Relaxed structures: R-3m Ba3V2O8(0001) on Pbcn MgNb2O6(100)

2 cells of Ba3V2O8(0001) on 2 of MgNb2O6(100), with [1-210] along [010]; the film is strained by +0.7% and −1.1% in the plane and +0.4% along its normal. The learned potential PET-MAD placed the film on the substrate, for up to three pairs of terminations. DFT then relaxed up to 6 Å on each side of the interface, with the rest of the substrate held and the rest of the film rigid, and the same atoms of each slab alone.

The interface (18 Ba, 12 Mg, 24 Nb, 120 O and 12 V atoms), relaxed in r2SCAN+rVV10:
186
Lattice="0 5.6844 0 -10.0287 0 0 0 0 56" pbc="T T F"
Mg -6.031 4.141 7.384
Mg -1.016 4.141 7.384
O -6.835 2.431 7.723
O -1.82 2.431 7.723
O -9.977 0.307 7.942
O -4.963 0.307 7.942
O -9.361 3.428 7.901
O -4.347 3.428 7.901
O -7.368 5.32 8.001
O -2.354 5.32 8.001
Nb -6.323 1.192 8.891
Nb -1.309 1.192 8.891
Nb -8.807 4.658 9.065
Nb -3.793 4.658 9.065
O -7.974 0.807 10.127
O -2.959 0.807 10.127
O -5.458 4.962 10.206
O -0.444 4.962 10.206
O -5.413 2.15 10.344
O -0.399 2.15 10.344
O -7.903 3.562 10.383
O -2.888 3.562 10.383
Nb -8.795 1.805 11.574
Nb -3.781 1.805 11.574
Nb -6.276 3.886 11.584
Nb -1.262 3.886 11.584
O -7.161 2.243 12.489
O -2.147 2.243 12.489
O -9.669 3.442 12.489
O -4.654 3.442 12.489
O -9.587 0.645 12.712
O -4.572 0.645 12.712
O -7.08 5.04 12.712
O -2.065 5.04 12.712
Mg -6.268 0.938 13.833
Mg -1.254 0.938 13.833
Mg -8.775 4.747 13.833
Mg -3.761 4.747 13.833
O -7.963 0.645 14.954
O -2.949 0.645 14.954
O -5.456 5.04 14.954
O -0.442 5.04 14.954
O -5.375 2.243 15.177
O -0.36 2.243 15.177
O -7.882 3.442 15.177
O -2.867 3.442 15.177
Nb -8.765 1.794 16.089
Nb -3.751 1.794 16.089
Nb -6.258 3.89 16.089
Nb -1.244 3.89 16.089
O -7.118 2.14 17.289
O -2.104 2.14 17.289
O -9.625 3.544 17.289
O -4.611 3.544 17.289
O -9.625 0.702 17.455
O -4.611 0.702 17.455
O -7.118 4.982 17.455
O -2.104 4.982 17.455
Nb -6.258 1.048 18.655
Nb -1.244 1.048 18.655
Nb -8.765 4.636 18.655
Nb -3.751 4.636 18.655
O -7.882 0.6 19.567
O -2.867 0.6 19.567
O -5.375 5.085 19.567
O -0.36 5.085 19.567
O -5.456 2.197 19.791
O -0.442 2.197 19.791
O -7.963 3.487 19.791
O -2.949 3.487 19.791
Mg -8.775 1.904 20.911
Mg -3.761 1.904 20.911
Mg -6.268 3.78 20.911
Mg -1.254 3.78 20.911
O -7.08 2.197 22.032
O -2.065 2.197 22.032
O -9.587 3.487 22.032
O -4.572 3.487 22.032
O -9.669 0.6 22.256
O -4.654 0.6 22.256
O -7.161 5.085 22.256
O -2.147 5.085 22.256
Nb -3.753 4.637 23.148
Nb -6.286 1.039 23.156
Nb -1.265 1.043 23.176
Nb -8.805 4.629 23.187
O -5.366 5.023 24.346
O -7.915 0.714 24.399
O -2.893 0.652 24.376
O -0.408 4.944 24.396
O -2.953 3.514 24.522
O -7.927 3.583 24.54
O -5.458 2.12 24.572
O -0.401 2.056 24.584
Nb -6.212 3.897 25.64
Nb -8.842 1.656 25.816
Nb -3.772 1.729 25.769
Nb -1.375 3.857 25.755
O -2.213 2.232 26.61
O -9.846 3.262 26.713
O -4.706 3.376 26.748
O -7.384 2.487 26.756
O -6.821 5.112 26.796
O -9.339 0.351 26.951
O -4.507 0.654 26.995
O -2.15 4.907 26.99
Mg -8.391 4.253 27.462
Mg -3.928 4.842 28.103
Ba -5.837 2.022 28.904
Ba -0.73 5.336 29.144
O -8.275 3.823 29.398
O -3.33 3.587 29.532
O -3.2 0.745 29.593
O -5.735 5.005 29.571
O -8.07 0.796 29.85
O -0.897 2.239 29.852
V -2.54 2.217 30.222
V -7.33 5.017 30.227
O -5.797 2.131 31.648
O -0.734 5.001 31.68
Ba -9.062 2.351 31.771
Ba -4.107 5.019 31.819
O -2.731 2.243 31.911
O -7.355 4.734 31.899
V -5.782 2.197 33.343
V -0.767 5.046 33.373
O -7.394 2.164 33.94
O -2.379 5.006 33.94
O -9.975 0.742 33.952
O -4.998 0.813 33.956
O -4.961 3.584 33.952
O -10.012 3.655 33.956
Ba -2.442 2.2 34.527
Ba -7.456 5.043 34.527
Ba -9.127 2.19 36.166
Ba -4.112 5.032 36.166
O -1.553 0.734 36.735
O -6.608 0.805 36.74
O -6.567 3.576 36.735
O -1.594 3.647 36.74
O -4.173 2.217 36.752
O -9.187 5.06 36.752
V -5.785 2.187 37.338
V -0.771 5.029 37.338
O -9.105 2.204 38.771
O -4.091 5.046 38.771
Ba -2.441 2.194 38.908
Ba -7.455 5.036 38.908
O -5.807 2.186 39.045
O -0.792 5.028 39.045
V -9.125 2.201 40.477
V -4.111 5.043 40.477
O -3.29 0.742 41.076
O -8.341 0.813 41.08
O -0.708 2.164 41.064
O -8.304 3.584 41.076
O -3.327 3.655 41.08
O -5.722 5.006 41.064
Ba -5.785 2.2 41.651
Ba -0.771 5.043 41.651
Ba -2.441 2.19 43.29
Ba -7.455 5.032 43.29
O -4.896 0.734 43.859
O -9.951 0.805 43.864
O -7.516 2.217 43.876
O -9.91 3.576 43.859
O -4.937 3.647 43.864
O -2.502 5.06 43.876
V -9.129 2.187 44.446
V -4.114 5.029 44.446
O -2.397 2.204 45.85
O -7.411 5.046 45.85
Ba -5.795 2.198 46.074
Ba -0.781 5.04 46.074
O -9.149 2.188 46.158
O -4.135 5.03 46.158
V -2.441 2.197 47.563
V -7.455 5.04 47.563
O -4.05 2.175 48.132
O -9.064 5.017 48.132
O -6.681 0.739 48.177
O -1.639 0.824 48.167
O -1.667 3.581 48.177
O -6.653 3.666 48.167
Ba -9.139 2.206 48.622
Ba -4.125 5.049 48.622

The strained slab of R-3m Ba3V2O8(0001) alone (18 Ba, 48 O and 12 V atoms), relaxed in r2SCAN+rVV10:
78
Lattice="0 5.6844 0 -10.0287 0 0 0 0 33.6" pbc="T T F"
Ba -5.757 2.202 7.09
Ba -0.74 5.042 7.089
O -8.33 0.677 7.523
O -3.119 0.761 7.492
O -3.321 3.512 7.522
O -8.139 3.61 7.491
O -0.825 2.306 7.587
O -5.839 5.147 7.59
V -2.441 2.187 8.133
V -7.455 5.033 8.134
Ba -9.083 2.213 9.648
O -5.787 2.197 9.551
O -0.772 5.038 9.552
Ba -4.068 5.051 9.648
O -2.529 2.152 9.842
O -7.547 4.996 9.842
V -5.782 2.207 11.264
V -0.767 5.049 11.264
O -9.975 0.748 11.847
O -7.393 2.17 11.835
O -4.961 3.59 11.847
O -2.379 5.012 11.835
O -4.998 0.819 11.851
O -10.012 3.661 11.851
Ba -2.442 2.206 12.422
Ba -7.456 5.048 12.422
Ba -9.126 2.196 14.061
Ba -4.112 5.038 14.061
O -1.552 0.74 14.63
O -6.608 0.811 14.636
O -4.173 2.223 14.647
O -6.567 3.582 14.63
O -1.594 3.653 14.636
O -9.187 5.065 14.647
V -5.785 2.192 15.233
V -0.771 5.035 15.233
O -9.105 2.21 16.666
O -4.091 5.052 16.666
Ba -2.441 2.2 16.803
Ba -7.455 5.042 16.803
O -5.807 2.191 16.94
O -0.792 5.034 16.94
V -9.125 2.207 18.373
V -4.111 5.049 18.373
O -3.289 0.748 18.971
O -8.341 0.819 18.975
O -0.708 2.17 18.959
O -8.304 3.59 18.971
O -3.326 3.661 18.975
O -5.722 5.012 18.959
Ba -5.785 2.206 19.546
Ba -0.77 5.048 19.546
Ba -2.441 2.196 21.185
Ba -7.455 5.038 21.185
O -4.895 0.74 21.754
O -9.951 0.811 21.76
O -7.516 2.223 21.771
O -9.91 3.582 21.754
O -4.936 3.653 21.76
O -2.501 5.065 21.771
V -9.129 2.193 22.341
V -4.114 5.035 22.341
O -2.397 2.21 23.746
O -7.411 5.052 23.746
Ba -5.795 2.204 23.969
Ba -0.781 5.046 23.969
O -9.149 2.193 24.053
O -4.135 5.035 24.053
V -2.44 2.203 25.458
V -7.455 5.045 25.458
O -4.049 2.181 26.027
O -9.064 5.023 26.027
O -6.681 0.745 26.072
O -1.638 0.83 26.063
O -1.667 3.587 26.072
O -6.653 3.672 26.063
Ba -9.139 2.212 26.518
Ba -4.125 5.054 26.518
